Relaxed surfaces of Ni3Sn4 (C2/m)

Miller indices refer to the conventional cell with roughly a = 12.2 Å, b = 4.1 Å, c = 5.2 Å, beta = 105.0°. A slab's termination, or an adsorbate's site, needn't be the most stable one. Unless it was free, the lattice is the bulk crystal's, which may come from another functional.

A (001) slab (9 Ni and 12 Sn atoms), relaxed in r2SCAN:
21
Lattice="4.0599 0 0 2.0299 6.0904 0 0 0 27.6983" pbc="T T F"
Sn 2.03 1.878 7.266
Ni 4.06 3.474 7.391
Sn 2.03 5.082 7.775
Ni 4.06 1.326 8.799
Sn 4.06 3.704 9.835
Sn 2.03 0.873 10.337
Ni 2.03 5.294 10.498
Ni 4.06 4.875 12.169
Sn 2.03 3.156 12.269
Sn 4.06 0.354 12.898
Ni 4.06 2.707 13.849
Sn 4.06 5.06 14.8
Sn 2.03 2.258 15.43
Ni 4.06 0.539 15.529
Ni 2.03 0.12 17.2
Sn 2.03 4.541 17.361
Sn 4.06 1.71 17.863
Ni 4.06 4.087 18.899
Sn 2.03 0.332 19.924
Ni 4.06 1.94 20.308
Sn 2.03 3.536 20.433

A (20-1) slab (12 Ni and 16 Sn atoms), relaxed in r2SCAN with the first 14 atoms held:
28
Lattice="4.0599 0 0 2.0299 6.903 0 0 0 30.6724" pbc="T T F"
Sn 2.03 0.527 11.57
Sn 2.03 5.108 11.852
Sn 4.06 2.917 13.181
Ni 4.06 5.643 13.508
Ni 2.03 1.456 13.926
Ni 2.03 4.171 14.345
Sn 2.03 6.898 14.672
Sn 4.06 4.706 16
Sn 2.03 2.385 16.283
Sn 4.06 0.193 17.611
Ni 4.06 2.919 17.938
Ni 4.06 5.635 18.356
Ni 2.03 1.448 18.775
Sn 2.03 4.174 19.102
Sn 2.03 3.237 7.122
Sn 4.06 0.799 7.289
Sn 4.06 5.683 8.69
Ni 2.03 1.419 9.076
Ni 2.03 4.235 9.472
Sn 4.06 2.686 10.048
Ni 2.03 6.885 9.971
Sn 4.06 2.064 20.457
Sn 4.06 6.545 20.666
Ni 4.06 0.253 22.305
Ni 4.06 2.848 22.83
Sn 2.03 4.379 22.841
Ni 4.06 5.712 22.977
Sn 2.03 1.305 23.531

A (10-1) slab (12 Ni and 16 Sn atoms), relaxed in r2SCAN with the first 11 atoms held:
28
Lattice="4.0599 0 0 0 11.935 0 0 0 23.9101" pbc="T T F"
Sn 0 4.445 10.318
Sn 2.03 0.195 10.411
Sn 2.03 7.263 10.926
Ni 0 1.792 11.026
Ni 0 11.05 11.645
Ni 0 8.373 12.265
Sn 2.03 2.903 12.365
Sn 2.03 9.97 12.88
Sn 0 5.72 12.973
Sn 0 0.853 13.488
Ni 2.03 7.318 13.589
Sn 2.03 3.799 7.216
Ni 0 9.112 7.41
Sn 2.03 10.636 7.619
Sn 0 6.586 7.818
Sn 0 1.744 8.343
Ni 2.03 8.104 8.535
Ni 2.03 5.527 9.084
Ni 2.03 2.896 9.755
Sn 0 9.349 9.84
Ni 2.03 4.639 14.223
Ni 0 10.513 14.454
Ni 2.03 2.062 14.788
Sn 0 8.141 15.077
Sn 0 3.556 15.5
Sn 2.03 11.491 15.802
Ni 0 1.028 15.923
Sn 2.03 6.263 16.197

A (510) slab (18 Ni and 24 Sn atoms), relaxed in r2SCAN:
42
Lattice="5.2004 0 0 -1.5851 11.7301 0 0 0 25.0217" pbc="T T F"
Sn 1.979 5.882 7.07
Sn -0.348 3.489 7.156
Ni 0.927 8.257 7.515
Ni 3.705 1.232 7.641
Ni -0.585 6.024 7.644
Sn 0.793 10.818 7.567
Sn 3.565 8.416 7.658
Sn 2.021 2.259 9.086
Sn 3.531 11.554 9.171
Ni 0.937 4.659 9.306
Ni 2.061 9.418 9.485
Ni 4.661 2.526 9.658
Sn 3.512 4.912 9.71
Sn 0.644 7.219 9.801
Sn 3.429 8.086 11.237
Sn 0.506 10.434 11.184
Ni 0.942 1.14 11.32
Ni 2.033 5.89 11.524
Sn 3.528 1.382 11.714
Ni 3.104 10.685 11.653
Sn 0.62 3.73 11.765
Sn 3.44 4.549 13.256
Sn 0.533 6.897 13.308
Ni -0.628 9.324 13.369
Ni 2.027 2.389 13.497
Ni 3.118 7.139 13.702
Sn 0.631 0.193 13.785
Sn 1.969 9.575 13.838
Sn 3.417 1.06 15.221
Sn 0.548 3.367 15.311
Ni -0.6 5.754 15.363
Ni 0.414 10.592 15.536
Ni 3.124 3.62 15.716
Sn 2.04 6.02 15.936
Sn -1.056 8.456 15.851
Ni 4.646 2.255 17.378
Ni 0.355 7.047 17.381
Sn -1.09 11.593 17.364
Ni 3.134 0.022 17.507
Sn 1.682 9.191 17.454
Sn 4.408 4.79 17.865
Sn 2.081 2.397 17.952

A (11-1) slab (12 Ni and 16 Sn atoms), relaxed in r2SCAN:
28
Lattice="6.4198 0 0 2.5678 6.0773 0 0 0 26.1156" pbc="T T F"
Sn 3.548 2.611 7.226
Sn 3.92 5.816 7.424
Ni 5.61 3.923 8.073
Ni 1.354 2.154 8.351
Ni 3.381 0.387 8.796
Sn 7.905 4.667 8.97
Sn 5.526 1.75 9.401
Sn 4.756 4.706 10.344
Sn 2.413 1.901 10.64
Ni 4.425 0.021 11.127
Ni 2.528 4.353 11.454
Ni 4.64 2.545 11.857
Sn 6.662 0.744 12.299
Sn 6.741 3.975 12.606
Sn 3.529 0.797 13.509
Sn 3.609 4.027 13.816
Ni 5.631 2.226 14.259
Ni 1.323 0.419 14.661
Ni 5.845 4.751 14.989
Sn 1.438 2.87 15.475
Sn 5.515 0.065 15.772
Sn 4.744 3.021 16.715
Sn 2.366 0.105 17.145
Ni 6.889 4.385 17.32
Ni 2.497 2.618 17.765
Ni 4.661 0.848 18.043
Sn 2.499 5.033 18.692
Sn 6.723 2.16 18.889

A (112) slab (18 Ni and 24 Sn atoms), relaxed in r2SCAN:
42
Lattice="6.4198 0 0 -1.2834 9.5565 0 0 0 25.2184" pbc="T T F"
Sn -0.506 7.85 7.18
Sn 2.591 8.752 7.203
Ni 0.841 2.985 7.619
Ni 3.813 6.589 7.697
Sn 5.059 4.305 7.793
Sn 1.533 5.484 7.838
Ni 1.827 0.515 7.996
Sn 6.033 1.291 9.014
Sn 2.869 2.64 9.11
Ni -0.526 6.254 9.399
Ni 3.84 0.254 9.605
Ni 0.563 3.908 9.861
Sn 3.656 7.502 10.037
Sn 0.331 8.657 10.073
Sn 4.803 4.662 11.127
Sn 1.479 5.899 11.213
Ni 4.606 9.533 11.379
Ni 2.583 3.541 11.557
Sn 0.348 2.38 11.929
Ni -0.784 7.128 11.89
Sn 3.65 1.221 11.985
Sn 0.203 9.159 13.233
Ni 4.637 3.252 13.328
Sn 3.505 8 13.289
Ni 1.27 6.839 13.662
Ni 5.667 0.848 13.839
Sn 2.374 4.481 14.006
Sn 5.47 5.719 14.092
Sn 3.522 1.723 15.145
Sn 0.197 2.879 15.182
Ni 3.29 6.473 15.357
Ni 1.297 0.57 15.613
Ni 4.378 4.127 15.819
Sn 0.984 7.741 16.109
Sn 4.24 9.089 16.204
Ni 3.309 0.309 17.222
Sn 2.32 4.896 17.381
Sn 5.214 6.076 17.426
Ni 0.04 3.791 17.521
Ni 3.012 7.396 17.6
Sn 1.262 1.629 18.016
Sn 4.359 2.53 18.038

A (201) slab (24 Ni and 32 Sn atoms), relaxed in r2SCAN:
56
Lattice="8.1197 0 0 2.0299 8.9791 0 0 0 28.1837" pbc="T T F"
Sn 2.039 4.09 7.21
Sn 2.004 7.288 7.506
Sn 2.004 1.327 8.249
Sn 6.116 1.446 8.291
Ni 4.039 2.952 8.459
Ni 8.146 3.001 8.462
Ni 3.943 7.892 9.019
Ni 8.223 7.955 9.024
Sn 4.151 5.4 9.33
Sn 8.016 5.438 9.327
Ni 6.087 3.679 9.825
Ni 2.042 3.693 9.879
Sn 6.083 8.305 10.362
Sn 2.029 8.389 10.58
Sn 4.068 2.305 10.913
Sn 8.116 2.355 10.912
Ni 4.079 7.011 11.57
Ni 8.097 7.009 11.579
Sn 2.027 5.335 11.78
Sn 6.087 5.3 11.831
Ni 2.031 2.837 12.436
Ni 6.088 2.837 12.462
Sn 2.065 0.344 12.916
Sn 6.052 0.352 12.89
Ni 6.087 7.609 13.137
Ni 2.03 7.607 13.16
Sn 4.054 3.307 14.002
Sn 8.127 3.307 14.005
Sn 4.053 6.244 14.178
Sn 8.125 6.244 14.181
Ni 2.029 1.945 15.023
Ni 6.093 1.943 15.046
Sn 4.098 0.22 15.294
Sn 8.085 0.229 15.267
Ni 2.029 6.715 15.748
Ni 6.092 6.714 15.722
Sn 2.033 4.217 16.404
Sn 6.093 4.252 16.352
Ni 4.083 2.542 16.604
Ni 8.101 2.54 16.613
Sn 4.064 7.196 17.272
Sn 8.112 7.247 17.27
Sn 2.031 1.163 17.603
Sn 6.096 1.247 17.822
Ni 2.018 5.859 18.305
Ni 6.093 5.872 18.358
Sn 4.164 4.113 18.857
Sn 8.028 4.152 18.853
Ni 3.957 1.597 19.159
Ni 8.236 1.66 19.164
Ni 4.034 6.551 19.722
Ni 8.141 6.6 19.725
Sn 6.064 8.106 19.892
Sn 2.056 8.225 19.934
Sn 2.056 2.264 20.678
Sn 2.021 5.462 20.973
